Relaxed crystal structures

GaAlN2 (R3m), relaxed in r2SCAN:
{"group": "R3m", "cell": {"a": 3.136, "c": 15.36}, "sites": [["Ga", "3a", 0, 0, 0], ["Al", "3a", 0, 0, 0.4995], ["N", "3a", 0, 0, 0.1274], ["N", "3a", 0, 0, 0.6222]]}

GaAlN2 (R3m), relaxed in r2SCAN:
{"group": "R3m", "cell": {"a": 3.135, "c": 30.733}, "sites": [["Ga", "3a", 0, 0, 0], ["Ga", "3a", 0, 0, 0.7518], ["Al", "3a", 0, 0, 0.5017], ["Al", "3a", 0, 0, 0.25], ["N", "3a", 0, 0, 0.0633], ["N", "3a", 0, 0, 0.8155], ["N", "3a", 0, 0, 0.5634], ["N", "3a", 0, 0, 0.3113]]}
